Relaxed crystal structures

Hf5Sb3 (I4/mcm), relaxed in r2SCAN:
{"group": "I4/mcm", "cell": {"a": 7.281, "c": 13.08}, "sites": [["Hf", "4c", 0, 0, 0], ["Hf", "16l", 0.1524, 0.6524, 0.1595], ["Sb", "4a", 0, 0, 0.25], ["Sb", "8h", 0.3514, 0.8514, 0]]}

Hf5Sb3 (I4/mcm), relaxed in LDA:
{"group": "I4/mcm", "cell": {"a": 7.174, "c": 12.809}, "sites": [["Hf", "4c", 0, 0, 0], ["Hf", "16l", 0.152, 0.652, 0.1596], ["Sb", "4a", 0, 0, 0.25], ["Sb", "8h", 0.3516, 0.8516, 0]]}

Hf5Si3 (Pnma), relaxed in r2SCAN:
{"group": "Pnma", "cell": {"a": 10.356, "b": 8.152, "c": 7.074}, "sites": [["Hf", "8d", 0.0656, 0.051, 0.1866], ["Hf", "4c", 0.2261, 0.25, 0.8282], ["Hf", "4c", 0.2932, 0.25, 0.3435], ["Hf", "4c", 0.0021, 0.25, 0.5255], ["Si", "8d", 0.326, 0.0078, 0.063], ["Si", "4c", 0.4763, 0.25, 0.596]]}
